Relaxed crystal structures

BaCr2H6 (Cmmm), relaxed in r2SCAN:
{"group": "Cmmm", "cell": {"a": 4.965, "b": 8.347, "c": 5.111}, "sites": [["Ba", "2a", 0, 0, 0], ["Cr", "4j", 0, 0.3458, 0.5], ["H", "4l", 0, 0.5, 0.2557], ["H", "8m", 0.25, 0.25, 0.2897]]}

CrH2 (Pnnm), relaxed in r2SCAN:
{"group": "Pnnm", "cell": {"a": 3.868, "b": 4.023, "c": 2.88}, "sites": [["Cr", "2a", 0, 0, 0], ["H", "4g", 0.3594, 0.2726, 0]]}

KCr2H6 (I41/amd), relaxed in r2SCAN:
{"group": "I4_1/amd", "origin": 2, "cell": {"a": 6.486, "c": 8.974}, "sites": [["K", "4a", 0, 0.75, 0.125], ["Cr", "8d", 0, 0, 0.5], ["H", "8e", 0, 0.25, 0.1719], ["H", "16g", 0.2955, 0.5455, 0.875]]}

CrH3 (R-3c), relaxed in r2SCAN:
{"group": "R-3c", "cell": {"a": 4.35, "c": 11.646}, "sites": [["Cr", "6b", 0, 0, 0], ["H", "18e", 0.6468, 0, 0.25]]}

BaCr2H4O (I4mm), relaxed in r2SCAN:
{"group": "I4mm", "cell": {"a": 4.075, "c": 12.925}, "sites": [["Ba", "2a", 0, 0, 0.247], ["Cr", "4b", 0, 0.5, 0.0066], ["O", "2a", 0, 0, 0.0191], ["H", "4b", 0, 0.5, 0.1403], ["H", "4b", 0, 0.5, 0.8732]]}

NaCr2H5 (I4mm), relaxed in r2SCAN:
{"group": "I4mm", "cell": {"a": 3.739, "c": 12.142}, "sites": [["Na", "2a", 0, 0, 0.247], ["Cr", "4b", 0, 0.5, -0.0032], ["H", "2a", 0, 0, -0.0034], ["H", "4b", 0, 0.5, 0.1367], ["H", "4b", 0, 0.5, 0.8571]]}

CrH2 (I4/mmm), relaxed in r2SCAN:
{"group": "I4/mmm", "cell": {"a": 3.119, "c": 4.141}, "sites": [["Cr", "2a", 0, 0, 0], ["H", "4d", 0, 0.5, 0.25]]}

LiCr2H6 (P42/mnm), relaxed in r2SCAN:
{"group": "P4_2/mnm", "cell": {"a": 4.154, "c": 8.569}, "sites": [["Li", "2a", 0, 0, 0], ["Cr", "4e", 0, 0, 0.329], ["H", "4f", 0.3242, 0.3242, 0], ["H", "8j", 0.299, 0.299, 0.3269]]}

Cr2H5 (C2/c), relaxed in r2SCAN:
{"group": "C2/c", "cell": {"a": 11.103, "b": 4.093, "c": 4.828, "beta": 102.25}, "sites": [["Cr", "8f", 0.1411, 0.2546, 0.2656], ["H", "4e", 0, 0.0676, 0.25], ["H", "8f", 0.0922, 0.5773, 0.4272], ["H", "8f", 0.2015, 0.0962, 0.6172]]}

Cr2H2F3 (C2/c), relaxed in r2SCAN:
{"group": "C2/c", "cell": {"a": 12.392, "b": 4.661, "c": 5.146, "beta": 105.31}, "sites": [["Cr", "8f", 0.1517, 0.2317, 0.3026], ["F", "4e", 0, 0.0911, 0.25], ["F", "8f", 0.111, 0.589, 0.4606], ["H", "8f", 0.2058, 0.086, 0.6423]]}
